Relaxed crystal structures

CoScTe (F-43m), relaxed in r2SCAN+rVV10:
{"group": "F-43m", "cell": {"a": 5.999}, "sites": [["Sc", "4a", 0, 0, 0], ["Te", "4b", 0.5, 0.5, 0.5], ["Co", "4c", 0.25, 0.25, 0.25]]}

NiSc2RuTe2 (I-42d), relaxed in r2SCAN+rVV10:
{"group": "I-42d", "cell": {"a": 6.168, "c": 12.312}, "sites": [["Ni", "4a", 0, 0, 0], ["Ru", "4b", 0, 0, 0.5], ["Te", "8d", 0.2432, 0.25, 0.125], ["Sc", "8d", 0.749, 0.25, 0.125]]}

Sc4Ni2Rh2SnTe3 (Cmm2), relaxed in r2SCAN+rVV10:
{"group": "Cmm2", "cell": {"a": 8.738, "b": 8.704, "c": 6.187}, "sites": [["Sn", "2a", 0, 0, 0.006], ["Te", "2b", 0, 0.5, 0.0113], ["Te", "4c", 0.25, 0.25, 0.4924], ["Sc", "2a", 0, 0, 0.4973], ["Sc", "2b", 0, 0.5, 0.4992], ["Sc", "4c", 0.25, 0.25, 0.0017], ["Ni", "4d", 0.2528, 0, 0.2531], ["Rh", "4e", 0, 0.2552, 0.7453]]}

Sc3ZrRh4SbTe3 (P-42m), relaxed in r2SCAN+rVV10:
{"group": "P-42m", "cell": {"a": 6.271, "c": 6.26}, "sites": [["Zr", "1a", 0, 0, 0], ["Sc", "1d", 0.5, 0.5, 0], ["Sc", "2f", 0.5, 0, 0.5], ["Sb", "1c", 0, 0, 0.5], ["Te", "1b", 0.5, 0.5, 0.5], ["Te", "2e", 0.5, 0, 0], ["Rh", "4n", 0.2486, 0.2486, 0.2449]]}

Sc3ZrCoRh3SbTe3 (Cm), relaxed in r2SCAN+rVV10:
{"group": "Cm", "cell": {"a": 8.778, "b": 8.793, "c": 6.203, "beta": 90.17}, "sites": [["Zr", "2a", 0.005, 0, 0.005], ["Sc", "2a", 0.499, 0, 0.003], ["Sc", "4b", 0.2511, 0.2479, 0.4991], ["Sb", "2a", 0.0073, 0, 0.497], ["Te", "2a", 0.4944, 0, 0.4941], ["Te", "4b", 0.2523, 0.2437, 0.0084], ["Co", "2a", 0.2489, 0, 0.2434], ["Rh", "2a", 0.7521, 0, 0.2472], ["Rh", "4b", 0.0013, 0.2493, 0.7559]]}

Sc3HfRh4SbTe3 (P-42m), relaxed in r2SCAN+rVV10:
{"group": "P-42m", "cell": {"a": 6.264, "c": 6.248}, "sites": [["Hf", "1a", 0, 0, 0], ["Sc", "1d", 0.5, 0.5, 0], ["Sc", "2f", 0.5, 0, 0.5], ["Sb", "1c", 0, 0, 0.5], ["Te", "1b", 0.5, 0.5, 0.5], ["Te", "2e", 0.5, 0, 0], ["Rh", "4n", 0.2472, 0.2472, 0.2432]]}

Sc3TiRh4SbTe3 (P-42m), relaxed in r2SCAN:
{"group": "P-42m", "cell": {"a": 6.24, "c": 6.227}, "sites": [["Ti", "1a", 0, 0, 0], ["Sc", "1d", 0.5, 0.5, 0], ["Sc", "2f", 0.5, 0, 0.5], ["Sb", "1c", 0, 0, 0.5], ["Te", "1b", 0.5, 0.5, 0.5], ["Te", "2e", 0.5, 0, 0], ["Rh", "4n", 0.2434, 0.2434, 0.2397]]}

Sc3TiRh4AsTe3 (P-42m), relaxed in r2SCAN:
{"group": "P-42m", "cell": {"a": 6.174, "c": 6.181}, "sites": [["Ti", "1a", 0, 0, 0], ["Sc", "1d", 0.5, 0.5, 0], ["Sc", "2f", 0.5, 0, 0.5], ["As", "1c", 0, 0, 0.5], ["Te", "1b", 0.5, 0.5, 0.5], ["Te", "2e", 0.5, 0, 0], ["Rh", "4n", 0.239, 0.239, 0.2439]]}

Sc3TiRh4SbTe3 (P-43m), relaxed in r2SCAN:
{"group": "P-43m", "cell": {"a": 6.236}, "sites": [["Ti", "1a", 0, 0, 0], ["Sc", "3c", 0, 0.5, 0.5], ["Sb", "1b", 0.5, 0.5, 0.5], ["Te", "3d", 0.5, 0, 0], ["Rh", "4e", 0.2395, 0.2395, 0.2395]]}

Sc3ZrRh4AsTe3 (P-43m), relaxed in r2SCAN:
{"group": "P-43m", "cell": {"a": 6.23}, "sites": [["Zr", "1a", 0, 0, 0], ["Sc", "3c", 0, 0.5, 0.5], ["As", "1b", 0.5, 0.5, 0.5], ["Te", "3d", 0.5, 0, 0], ["Rh", "4e", 0.2478, 0.2478, 0.2478]]}

Sc3TiRh4AsTe3 (P-42m), relaxed in r2SCAN+rVV10:
{"group": "P-42m", "cell": {"a": 6.157, "c": 6.164}, "sites": [["Ti", "1a", 0, 0, 0], ["Sc", "1d", 0.5, 0.5, 0], ["Sc", "2f", 0.5, 0, 0.5], ["As", "1c", 0, 0, 0.5], ["Te", "1b", 0.5, 0.5, 0.5], ["Te", "2e", 0.5, 0, 0], ["Rh", "4n", 0.239, 0.239, 0.2441]]}

Sc3TiRh4AsTe3 (I222), relaxed in r2SCAN+rVV10:
{"group": "I222", "cell": {"a": 6.159, "b": 6.166, "c": 12.302}, "sites": [["Ti", "2a", 0, 0, 0], ["Te", "2b", 0.5, 0, 0], ["Sc", "2c", 0, 0, 0.5], ["As", "2d", 0, 0.5, 0], ["Te", "4i", 0, 0, 0.2534], ["Sc", "4j", 0, 0.5, 0.2441], ["Rh", "8k", 0.2359, 0.2432, 0.1193]]}

Sc3TiRh4AsTe3 (Pm), relaxed in r2SCAN+rVV10:
{"group": "Pm", "cell": {"a": 6.845, "b": 4.063, "c": 7.721, "beta": 90.93}, "sites": [["Ti", "1a", 0.02, 0, 0.68], ["Sc", "1b", 0.4774, 0.5, 0.1855], ["Sc", "1b", 0.9723, 0.5, 0.306], ["Sc", "1a", 0.554, 0, 0.7787], ["Rh", "1a", 0.1416, 0, 0.0568], ["Rh", "1b", 0.3975, 0.5, 0.5542], ["Rh", "1b", 0.8766, 0.5, 0.9091], ["Rh", "1a", 0.6654, 0, 0.4336], ["Te", "1a", 0.7569, 0, 0.1043], ["As", "1b", 0.7727, 0.5, 0.6044], ["Te", "1b", 0.2614, 0.5, 0.8666], ["Te", "1a", 0.2586, 0, 0.3824]]}
